Relaxed structures from a DFT study of interstitial O near the interface of amorphous HfO2 on amorphous InGaZnO4

They can include metastable forms and reference structures, such as a clean host or a free molecule. Learned potentials proposed many of the starting structures, and made any amorphous part.

A periodic cell (Ga20Hf40In20O161Zn20), relaxed in r2SCAN:
261
Lattice="11 0 0 0 11 0 0 0 26.3517" pbc="T T T"
O 7.876 1.025 0.032
O 6.059 8.387 0.083
In 1.723 9.316 0.22
O 4.369 5.71 0.443
O 5.176 0.082 0.46
Ga 0.872 4.346 0.72
O 3.434 8.266 0.676
In 9.509 2.174 0.881
O 10.378 5.606 0.887
Zn 5.234 2.023 0.993
O 0.209 7.975 1.108
O 7.622 9.773 1.52
Zn 6.987 7.51 1.587
O 7.182 5.431 1.695
In 4.837 9.568 1.817
In 9.697 9.584 1.844
O 0.748 10.303 1.834
In 1.885 1.047 1.909
Zn 7.265 0.596 2.044
O 0.774 2.857 1.991
O 1.842 5.377 1.984
O 3.666 2.152 2.189
Ga 8.994 5.523 2.239
In 3.642 6.599 2.229
O 6.651 2.431 2.319
O 8.798 7.471 2.287
Ga 0.649 6.779 2.459
O 9.263 0.855 2.62
O 9.234 3.67 2.641
O 5.371 7.756 2.776
O 3.203 10.445 2.831
Zn 2.943 3.768 2.892
Zn 6.197 4.205 2.909
O 1.978 7.833 3.129
O 5.85 10.872 3.376
O 4.504 4.87 3.45
O 10.461 5.946 3.637
Ga 1.607 9.621 3.57
Zn 4.232 0.937 3.708
Zn 8.149 2.455 3.833
In 0.11 3.864 3.789
O 10.349 9.314 3.909
O 1.236 0.634 4.081
O 7.683 6.02 4.514
In 9.143 7.628 4.507
In 10.204 0.403 4.577
O 1.998 4.015 4.584
In 5.809 7.223 4.753
Ga 6.855 10.412 4.818
O 3.69 6.828 4.916
O 6.768 3.308 4.984
O 7.319 8.687 4.968
O 8.181 0.716 5.204
O 10.213 2.645 5.189
O 3.744 1.756 5.372
O 2.069 9.442 5.428
In 3.666 4.814 5.537
Ga 7.279 4.834 5.864
Zn 5.431 2.191 6.05
In 2.034 0.646 6.078
Ga 3.013 8.014 6.099
O 5.98 0.127 6.286
O 5.655 5.625 6.296
O 9.942 7.545 6.459
O 10.977 10.764 6.469
O 4.779 8.491 6.661
Zn 0.422 8.816 6.753
Ga 10.652 3.069 6.934
Ga 7.743 1.009 7.07
O 0.095 4.785 7.395
O 8.355 4.923 7.362
O 1.846 7.423 7.373
Ga 4.894 10.164 7.43
O 1.022 1.944 7.604
O 3.3 4.455 7.552
Ga 9.789 6.117 7.56
O 6.477 2.288 7.666
Zn 5.578 6.989 7.702
O 3.16 10.743 7.683
O 9.202 2.197 7.753
Zn 1.772 5.599 8.064
O 8.474 10.63 8.051
In 10.427 0.404 8.405
O 7.199 7.302 8.678
O 0.637 9.553 8.801
In 7.796 3.502 8.889
O 5.778 10.447 8.981
Zn 2.046 2.284 9.174
Ga 4.22 4.543 9.233
O 4.491 6.45 9.178
In 7.556 9.228 9.242
Ga 2.414 10.023 9.246
O 10.271 6.678 9.304
Zn 5.485 1.362 9.459
O 3.963 2.687 9.579
O 6.115 4.521 9.972
Ga 10.926 8.341 10.025
O 3.667 8.912 9.982
O 2.408 5.371 10.069
O 2.192 0.491 10.277
O 7.144 2.006 10.253
O 10.161 0.976 10.356
In 6.313 6.641 10.543
Ga 3.153 7.132 10.482
O 9.307 9.052 10.54
O 8.996 3.992 10.593
Ga 9.631 5.716 10.763
O 1.363 2.766 10.963
O 1.41 7.896 11.03
O 6.502 8.806 11.081
Ga 4.882 9.774 11.199
O 5.042 0.607 11.332
In 8.36 0.72 11.251
Zn 0.682 0.639 11.547
In 3.422 1.864 11.6
Ga 1.725 4.431 11.626
O 8.183 6.461 11.599
Zn 6.809 3.45 11.656
O 4.522 6.707 11.766
O 0.018 5.241 11.881
O 3.481 3.942 12.203
In 9.917 3.291 12.448
In 8.599 8.464 12.48
O 0.367 9.984 12.554
O 7.949 2.223 12.831
O 4.141 9.262 12.824
Ga 4.466 5.29 12.884
Ga 1.115 8.35 12.931
O 8.233 10.556 12.895
O 6.196 4.574 13.137
O 10.761 1.571 13.175
O 10.426 7.525 13.332
O 2.651 1.065 13.353
O 2.047 6.726 13.438
O 1.115 3.921 13.61
Zn 7.751 5.855 13.727
O 7.279 7.703 13.845
Zn 5.65 8.588 13.805
Zn 10.208 10.72 13.864
O 9.386 4.658 13.971
Hf 0.249 5.778 14.124
Zn 3.35 10.392 14.156
Hf 7.395 1.054 14.451
Hf 1.376 2.118 14.476
O 5.803 10.666 14.466
O 4.3 5.599 14.716
O 1.878 8.885 14.764
O 5.602 2.289 15.072
Hf 3.043 7.214 15.279
O 8.853 10.917 15.296
Hf 5.671 4.263 15.39
O 0.57 0.319 15.512
O 4.763 8.302 15.55
O 8.374 2.406 15.684
O 7.351 5.202 15.68
O 1.671 5.739 15.811
O 2.799 2.694 15.87
O 0.019 2.79 15.947
O 10.218 6.023 15.912
O 6.04 10.89 15.919
O 3.246 10.863 16.062
Hf 9.199 4.276 16.163
Hf 9.875 1.149 16.521
Hf 4.41 1.371 16.545
Hf 1.288 9.753 16.674
O 7.548 7.762 16.944
O 10.809 8.264 17.114
Hf 5.976 8.98 17.085
O 2.419 7.867 17.17
O 5.371 4.264 17.335
Hf 0.616 6.429 17.438
Hf 1.698 3.338 17.519
O 10.864 4.349 17.674
O 10.284 10.578 17.77
O 5.796 1.461 18.035
O 8.312 4.563 17.962
O 5.148 7.415 18.077
Hf 9.015 8.659 18.133
Hf 6.799 6.034 18.152
O 9.254 1.918 18.305
O 3.41 2.283 18.287
O 7.53 10.047 18.298
O 2.127 10.27 18.371
O 2.095 5.135 18.563
O 4.917 9.956 18.609
O 0.941 1.962 18.708
Hf 3.483 8.49 19.045
Hf 5.197 3.214 19.174
Hf 9.795 3.695 19.287
O 10.573 6.176 19.322
O 8.12 7.131 19.269
Hf 9.802 0.38 19.644
Hf 6.252 0.226 19.703
Hf 2.538 0.813 19.708
O 5.842 5.234 19.722
O 1.629 7.76 19.713
O 9.978 9.073 19.915
O 6.811 2.476 20.181
O 4.528 1.259 20.385
Hf 1.352 5.754 20.374
O 8.632 4.707 20.541
O 2.949 9.906 20.638
O 8.116 0.035 20.696
O 0.563 0.173 20.66
O 0.375 4.035 20.723
O 4.225 7.586 20.699
O 9.701 2.139 20.776
O 4.129 3.822 20.798
Hf 9.245 6.601 20.946
Hf 0.782 9.107 21.069
O 2.256 2.013 21.386
O 5.976 9.935 21.464
Hf 4.65 5.706 21.59
Hf 7.482 3.54 21.748
O 0.132 7.028 21.765
Hf 0.373 2.251 21.891
O 7.928 7.814 21.86
O 2.516 5.906 21.991
Hf 4.1 2.323 22.327
O 6.495 5.215 22.289
Hf 4.168 9.208 22.274
Hf 7.898 9.769 22.335
O 10.086 9.568 22.535
O 2.075 8.663 22.623
O 3.998 0.212 22.844
O 6.131 2.405 22.882
O 8.933 5.62 22.871
O 5.086 7.386 23.113
O 4.141 4.284 23.215
O 8.678 2.906 23.259
O 0.605 0.819 23.456
O 0.385 3.405 23.535
Hf 1.515 6.939 23.46
Hf 7.23 6.732 23.572
O 8.503 0.129 23.943
O 7.269 8.774 24.082
O 3.249 2.117 24.299
Hf 9.672 4.411 24.363
Hf 10.375 10.424 24.357
O 3.943 9.258 24.523
O 6.105 0.296 24.559
Hf 7.291 1.981 24.577
O 0.07 6.015 24.607
O 2.938 6.321 24.706
Hf 4.109 0.236 24.87
O 5.881 5.822 24.892
O 0.59 8.626 24.876
Hf 1.189 2.056 25.015
Hf 3.996 4.34 25.181
O 8.467 6.345 25.268
Hf 4.562 7.402 25.332
O 8.234 3.583 25.639
O 5.565 3.052 25.721
Hf 7.253 10.01 25.77
O 10.768 0.804 25.909
O 10.738 3.342 25.935
Hf 10.137 7.278 25.869
O 9.284 9.258 25.885
O 2.253 3.685 26.011
O 2.365 0.39 26.109
Zn 6.848 4.824 26.252

A periodic cell (Ga20Hf40In20O161Zn20), relaxed in r2SCAN:
261
Lattice="11 0 0 0 11 0 0 0 26.3517" pbc="T T T"
O 7.862 1.047 0.062
O 6.043 8.404 0.114
In 1.719 9.322 0.233
O 4.367 5.714 0.448
O 5.176 0.092 0.465
Ga 0.869 4.354 0.719
O 3.429 8.273 0.68
In 9.516 2.179 0.887
O 10.376 5.611 0.891
Zn 5.236 2.029 0.998
O 0.207 7.977 1.124
O 7.623 9.786 1.542
Zn 6.981 7.517 1.599
O 7.181 5.444 1.691
In 4.837 9.577 1.822
In 1.882 1.058 1.905
In 9.696 9.585 1.859
O 0.745 10.31 1.851
O 0.764 2.864 1.989
O 1.84 5.386 1.99
Zn 7.267 0.61 2.067
O 3.661 2.165 2.194
Ga 8.994 5.529 2.24
In 3.636 6.614 2.22
O 8.79 7.473 2.305
O 6.629 2.438 2.353
Ga 0.651 6.789 2.477
O 9.258 0.874 2.644
O 9.226 3.679 2.639
O 5.361 7.761 2.788
O 3.202 10.463 2.832
Zn 2.943 3.785 2.887
Zn 6.188 4.221 2.887
O 1.98 7.846 3.145
O 5.843 10.877 3.392
O 4.508 4.885 3.462
O 10.46 5.949 3.646
Ga 1.617 9.639 3.58
Zn 4.229 0.956 3.715
Zn 8.155 2.465 3.849
In 0.104 3.865 3.788
O 10.338 9.318 3.928
O 1.231 0.649 4.096
O 7.672 6.003 4.522
In 9.128 7.627 4.512
In 10.202 0.4 4.598
O 1.994 4.01 4.581
In 5.797 7.2 4.753
Ga 6.844 10.398 4.828
O 3.679 6.831 4.938
O 6.782 3.273 5.04
O 7.296 8.67 4.985
O 8.179 0.687 5.226
O 10.179 2.657 5.182
O 3.746 1.766 5.392
O 2.09 9.474 5.437
In 3.656 4.813 5.537
Ga 7.274 4.823 5.879
In 2.033 0.658 6.095
Zn 5.445 2.169 6.067
Ga 3.005 8.03 6.108
O 5.979 0.109 6.31
O 5.648 5.613 6.311
O 9.918 7.56 6.464
O 10.986 10.782 6.505
O 4.765 8.481 6.699
Zn 0.396 8.84 6.771
Ga 10.611 3.087 6.925
Ga 7.746 0.971 7.087
O 0.079 4.803 7.367
O 8.354 4.895 7.372
O 1.822 7.472 7.383
Ga 4.899 10.148 7.463
O 0.986 1.973 7.603
O 3.276 4.536 7.558
Ga 9.76 6.125 7.556
O 6.463 2.238 7.727
Zn 5.595 6.985 7.709
O 3.18 10.784 7.722
O 9.189 2.175 7.751
Zn 1.73 5.65 8.05
O 8.506 10.602 8.059
In 10.421 0.439 8.464
O 7.245 7.246 8.665
O 0.625 9.583 8.838
In 7.819 3.473 8.927
O 5.828 10.389 8.998
Zn 1.969 2.385 9.165
Ga 4.193 4.57 9.232
O 4.547 6.481 9.241
In 7.611 9.172 9.227
O 10.328 6.706 9.272
Ga 2.398 10.081 9.263
Zn 5.501 1.401 9.396
O 3.88 2.727 9.552
O 6.088 4.47 9.976
Ga 10.944 8.348 10.048
O 3.638 8.951 10
O 2.435 5.444 10.059
O 2.026 0.549 10.267
O 7.203 1.979 10.307
O 9.227 3.971 10.403
O 10.073 0.972 10.45
In 6.35 6.59 10.541
Ga 3.182 7.177 10.511
O 9.309 9.009 10.579
Ga 9.697 5.71 10.707
O 1.239 2.904 10.936
O 4.872 0.636 11.101
O 1.423 7.907 11.071
O 6.524 8.77 11.063
Ga 4.95 9.817 11.098
In 8.277 0.596 11.388
O 8.22 6.376 11.546
Zn 0.595 0.429 11.589
In 3.301 1.853 11.559
Ga 1.791 4.533 11.621
Zn 6.493 3.263 11.652
O 0.077 5.299 11.855
O 4.555 6.751 11.861
In 10.234 3.193 12.125
O 3.522 3.935 12.11
In 8.613 8.362 12.529
O 0.248 9.857 12.609
O 6.623 1.548 12.826
O 4.348 9.45 12.82
Ga 4.475 5.247 12.898
O 8.036 2.124 13.036
Ga 1.054 8.246 12.97
O 8.229 10.403 13.032
O 6.168 4.476 13.116
O 10.748 1.491 13.16
O 2.61 0.983 13.306
O 2.036 6.608 13.419
O 10.392 7.413 13.374
O 1.176 3.839 13.542
Zn 5.562 8.216 13.529
Zn 7.824 5.636 13.6
O 7.23 7.479 13.766
O 9.463 4.46 13.853
Zn 10.142 10.667 13.941
Hf 0.203 5.641 14.104
Zn 3.273 10.289 14.139
Hf 1.366 2.05 14.471
Hf 7.292 0.918 14.744
O 4.253 5.481 14.725
O 1.859 8.792 14.71
O 5.566 2.238 15.241
Hf 2.971 7.09 15.274
O 4.711 8.153 15.342
Hf 5.666 4.213 15.43
O 0.592 0.257 15.498
O 8.877 10.815 15.452
O 7.383 5.098 15.558
O 8.341 2.304 15.798
O 1.628 5.608 15.82
O 5.984 10.773 15.796
O 2.795 2.54 15.872
O 0.017 2.747 15.916
O 10.17 5.952 15.867
O 3.252 10.684 16.043
Hf 9.167 4.201 16.153
Hf 9.936 1.1 16.579
Hf 4.431 1.205 16.601
Hf 1.294 9.712 16.705
Hf 5.808 8.975 16.823
O 7.488 7.986 16.949
O 2.37 7.827 17.136
O 10.767 8.227 17.109
O 5.418 4.345 17.371
Hf 0.549 6.374 17.414
Hf 1.719 3.326 17.485
O 10.853 4.309 17.646
O 10.453 10.573 17.843
O 8.291 4.616 17.929
O 5.056 7.389 17.964
O 5.818 1.466 18.069
Hf 9.023 8.74 18.143
Hf 6.731 6.091 18.202
O 9.305 1.952 18.318
O 3.444 2.283 18.284
O 2.218 10.262 18.354
O 2.079 5.13 18.546
O 5.046 9.927 18.529
O 7.916 10.373 18.562
O 0.999 1.963 18.678
Hf 3.502 8.491 19.033
Hf 5.198 3.216 19.166
O 8.103 7.185 19.23
Hf 9.787 3.763 19.295
O 10.566 6.126 19.307
Hf 9.648 0.403 19.659
Hf 2.522 0.83 19.709
O 1.64 7.771 19.708
Hf 6.281 0.244 19.756
O 5.824 5.295 19.751
O 9.959 8.94 19.98
O 6.816 2.507 20.18
O 4.529 1.263 20.39
Hf 1.36 5.758 20.361
O 8.599 4.774 20.527
O 0.492 0.167 20.629
O 2.961 9.92 20.629
O 0.386 4.032 20.718
O 4.235 7.596 20.68
O 9.658 2.198 20.776
O 4.138 3.823 20.796
O 8.079 0.161 20.927
Hf 9.244 6.677 20.921
Hf 0.766 9.117 21.058
O 2.243 2 21.397
O 5.961 9.909 21.455
Hf 4.653 5.713 21.607
Hf 7.521 3.54 21.752
O 0.141 7.016 21.756
Hf 0.35 2.245 21.879
O 7.896 7.818 21.874
O 2.523 5.913 21.983
Hf 4.104 2.327 22.325
O 6.495 5.195 22.307
Hf 4.16 9.213 22.266
Hf 7.876 9.77 22.401
O 2.061 8.674 22.616
O 10.057 9.549 22.574
O 4.003 0.216 22.845
O 6.141 2.416 22.883
O 8.94 5.622 22.862
O 5.073 7.379 23.104
O 4.134 4.285 23.219
O 8.693 2.892 23.276
O 0.588 0.818 23.457
O 0.388 3.403 23.525
Hf 1.517 6.943 23.45
Hf 7.235 6.716 23.569
O 8.496 0.111 24.015
O 7.239 8.756 24.125
O 3.246 2.117 24.301
Hf 9.675 4.42 24.359
Hf 10.381 10.418 24.377
O 3.942 9.261 24.52
O 6.104 0.299 24.563
Hf 7.288 1.989 24.585
O 0.079 6.02 24.608
O 2.941 6.332 24.706
Hf 4.107 0.239 24.871
O 5.879 5.833 24.898
O 0.593 8.631 24.891
Hf 1.186 2.064 25.005
Hf 3.994 4.348 25.185
O 8.477 6.341 25.266
Hf 4.566 7.414 25.328
O 8.233 3.594 25.637
O 5.562 3.061 25.727
Hf 7.254 10.022 25.793
O 10.773 0.813 25.924
O 10.739 3.35 25.931
Hf 10.143 7.278 25.875
O 9.284 9.254 25.912
O 2.252 3.69 26.014
O 2.364 0.389 26.114
Zn 6.853 4.833 26.248

A periodic cell (Ga20Hf40In20O161Zn20, charge +1, net moment 1 μB), relaxed in r2SCAN:
261
Lattice="11 0 0 0 11 0 0 0 26.3517" pbc="T T T"
O 7.853 1.017 0.13
O 6.066 8.407 0.141
In 1.726 9.318 0.229
O 4.382 5.723 0.45
O 5.195 0.098 0.47
Ga 0.875 4.363 0.723
O 3.438 8.274 0.677
In 9.533 2.198 0.898
O 10.37 5.609 0.89
Zn 5.207 2.05 0.986
O 0.204 7.975 1.131
Zn 6.945 7.444 1.599
O 7.596 9.823 1.587
O 7.175 5.404 1.708
In 4.832 9.568 1.809
In 1.873 1.064 1.9
In 9.716 9.587 1.85
O 0.769 10.301 1.862
Zn 7.244 0.636 2.04
O 0.746 2.863 1.992
O 1.838 5.39 1.997
O 3.655 2.167 2.188
Ga 8.998 5.519 2.23
In 3.642 6.604 2.224
O 6.645 2.425 2.333
O 8.752 7.481 2.269
Ga 0.657 6.798 2.488
O 9.234 0.841 2.635
O 9.219 3.669 2.65
O 5.358 7.763 2.794
O 3.232 10.474 2.844
Zn 2.94 3.788 2.882
Zn 6.226 4.199 2.977
O 1.991 7.852 3.139
O 5.886 10.927 3.357
O 4.515 4.859 3.465
O 10.435 5.958 3.629
Ga 1.653 9.645 3.581
Zn 4.232 0.971 3.712
In 0.094 3.863 3.804
Zn 8.213 2.458 3.928
O 10.296 9.295 3.914
O 1.219 0.637 4.094
O 7.646 5.986 4.526
In 9.1 7.613 4.515
In 10.192 0.355 4.607
O 1.984 4 4.568
In 5.775 7.194 4.771
Ga 6.841 10.395 4.824
O 3.664 6.811 4.917
O 6.757 3.276 5.023
O 7.274 8.666 4.958
O 8.164 0.684 5.228
O 10.123 2.639 5.166
O 3.736 1.767 5.383
O 2.104 9.47 5.429
In 3.64 4.798 5.541
Ga 7.255 4.816 5.905
In 2.022 0.643 6.098
Zn 5.427 2.154 6.079
Ga 2.985 8.004 6.096
O 5.952 0.08 6.3
O 5.626 5.602 6.316
O 9.881 7.524 6.464
O 10.973 10.738 6.497
O 4.75 8.453 6.693
Zn 0.367 8.792 6.778
Ga 10.544 3.054 6.932
Ga 7.724 0.938 7.101
O 0.063 4.766 7.313
O 1.791 7.42 7.34
O 8.345 4.832 7.381
Ga 9.74 6.076 7.547
Ga 4.885 10.115 7.465
O 0.941 1.945 7.572
O 3.257 4.509 7.551
O 6.423 2.185 7.749
Zn 5.566 6.962 7.728
O 3.176 10.775 7.718
O 9.137 2.134 7.768
O 8.479 10.525 8
Zn 1.698 5.609 8.059
In 10.384 0.381 8.457
O 7.236 7.219 8.647
O 0.598 9.511 8.804
In 7.758 3.444 9.008
O 5.814 10.36 9.02
Zn 1.925 2.369 9.131
Ga 4.199 4.546 9.209
O 4.502 6.483 9.25
In 7.651 9.124 9.237
Ga 2.353 10.059 9.24
O 10.342 6.618 9.26
Zn 5.429 1.422 9.375
O 3.849 2.689 9.518
O 6.05 4.492 9.836
O 3.593 8.91 9.94
O 2.396 5.41 10.048
Ga 10.955 8.266 10.027
O 1.935 0.526 10.209
O 9.943 0.855 10.416
O 7.048 1.969 10.376
O 9.235 3.9 10.415
In 6.357 6.516 10.516
Ga 3.156 7.136 10.498
O 9.323 8.895 10.568
Ga 9.683 5.642 10.701
O 1.255 2.854 10.919
Ga 4.953 9.763 10.933
O 4.695 0.568 10.968
O 6.506 8.718 11.049
O 1.424 7.864 11.069
Zn 0.499 0.45 11.521
In 8.17 0.595 11.456
In 3.205 1.86 11.54
Ga 1.73 4.49 11.613
O 8.213 6.327 11.555
O 0.035 5.263 11.893
O 4.566 6.766 11.884
Zn 6.558 2.943 12.046
O 3.498 3.945 12.076
In 10.05 3.192 12.311
In 8.666 8.322 12.54
O 0.315 9.88 12.598
O 4.379 9.529 12.733
O 6.291 1.112 12.852
Ga 4.462 5.222 12.888
O 8.233 2.168 12.952
Ga 1.08 8.271 12.969
O 8.333 10.339 13.046
O 10.88 1.491 13.149
O 6.153 4.448 13.147
O 2.743 1.032 13.368
O 2.051 6.65 13.44
O 10.427 7.433 13.395
Zn 5.557 8.217 13.375
O 1.196 3.872 13.565
Zn 7.789 5.651 13.62
O 7.207 7.491 13.746
O 9.446 4.541 13.941
Zn 10.196 10.692 13.925
Hf 0.236 5.67 14.133
Zn 3.322 10.309 14.141
Hf 1.429 2.076 14.474
Hf 7.339 0.97 14.676
O 4.256 5.506 14.712
O 1.906 8.839 14.71
O 5.638 2.293 15.244
O 4.752 8.207 15.21
Hf 3.003 7.119 15.269
O 8.93 10.883 15.435
O 0.652 0.297 15.524
Hf 5.663 4.257 15.456
O 7.366 5.175 15.614
O 8.402 2.37 15.76
O 1.658 5.645 15.833
O 6.053 10.83 15.788
O 2.859 2.582 15.886
O 0.085 2.784 15.925
O 10.202 6.005 15.897
O 3.342 10.685 16.06
Hf 9.175 4.254 16.17
Hf 4.484 1.245 16.584
Hf 9.975 1.151 16.573
Hf 1.323 9.741 16.702
Hf 5.814 9.024 16.754
O 7.507 8.081 16.928
O 2.409 7.865 17.13
O 10.803 8.271 17.126
O 5.403 4.361 17.393
Hf 0.579 6.41 17.425
Hf 1.741 3.35 17.486
O 10.872 4.341 17.648
O 8.296 4.656 17.95
O 5.052 7.409 17.872
O 10.459 10.615 17.858
O 5.836 1.486 18.083
Hf 9.044 8.791 18.135
Hf 6.74 6.12 18.184
O 9.325 2.009 18.314
O 3.461 2.296 18.296
O 2.243 10.288 18.355
O 5.096 9.924 18.523
O 2.1 5.151 18.553
O 7.957 10.429 18.6
O 1.016 1.992 18.692
Hf 3.525 8.517 19.008
Hf 5.207 3.237 19.171
O 8.109 7.221 19.202
Hf 9.805 3.819 19.299
O 10.584 6.134 19.315
Hf 9.642 0.467 19.652
Hf 2.535 0.86 19.703
O 5.83 5.337 19.743
O 1.658 7.789 19.696
Hf 6.295 0.258 19.76
O 9.972 8.898 19.998
O 6.826 2.534 20.192
O 4.543 1.28 20.403
Hf 1.38 5.774 20.364
O 8.612 4.825 20.537
O 0.479 0.188 20.635
O 2.967 9.935 20.627
O 0.412 4.049 20.73
O 4.258 7.618 20.657
O 9.646 2.254 20.787
O 4.146 3.845 20.798
Hf 9.259 6.738 20.897
O 8.092 0.192 20.957
Hf 0.788 9.133 21.04
O 2.252 2.009 21.411
O 5.968 9.925 21.46
Hf 4.671 5.735 21.593
Hf 7.56 3.559 21.742
O 0.158 7.039 21.761
Hf 0.357 2.264 21.875
O 7.889 7.836 21.876
O 2.544 5.942 21.986
Hf 4.112 2.345 22.32
O 6.506 5.201 22.305
Hf 4.168 9.225 22.251
Hf 7.883 9.787 22.405
O 2.065 8.697 22.623
O 10.034 9.57 22.6
O 4.007 0.227 22.849
O 6.161 2.434 22.898
O 8.954 5.64 22.876
O 5.078 7.385 23.099
O 4.143 4.296 23.218
O 8.701 2.905 23.294
Hf 1.521 6.96 23.441
O 0.58 0.83 23.471
O 0.397 3.416 23.529
Hf 7.247 6.713 23.56
O 8.486 0.13 24.066
O 7.241 8.76 24.136
O 3.25 2.132 24.307
Hf 9.683 4.431 24.367
Hf 10.386 10.434 24.39
O 3.96 9.267 24.526
O 6.101 0.312 24.568
Hf 7.282 2.003 24.572
O 0.088 6.038 24.617
O 2.949 6.343 24.712
Hf 4.1 0.247 24.863
O 5.891 5.84 24.901
O 0.578 8.653 24.902
Hf 1.189 2.082 25.006
Hf 3.991 4.358 25.177
O 8.477 6.327 25.282
Hf 4.573 7.415 25.316
O 5.57 3.073 25.729
O 8.246 3.564 25.668
Hf 7.239 10.024 25.773
O 10.772 0.833 25.95
O 10.751 3.367 25.931
Hf 10.135 7.279 25.882
O 2.263 3.696 26.029
O 9.27 9.268 25.962
O 2.367 0.389 26.117
Zn 6.845 4.81 26.249
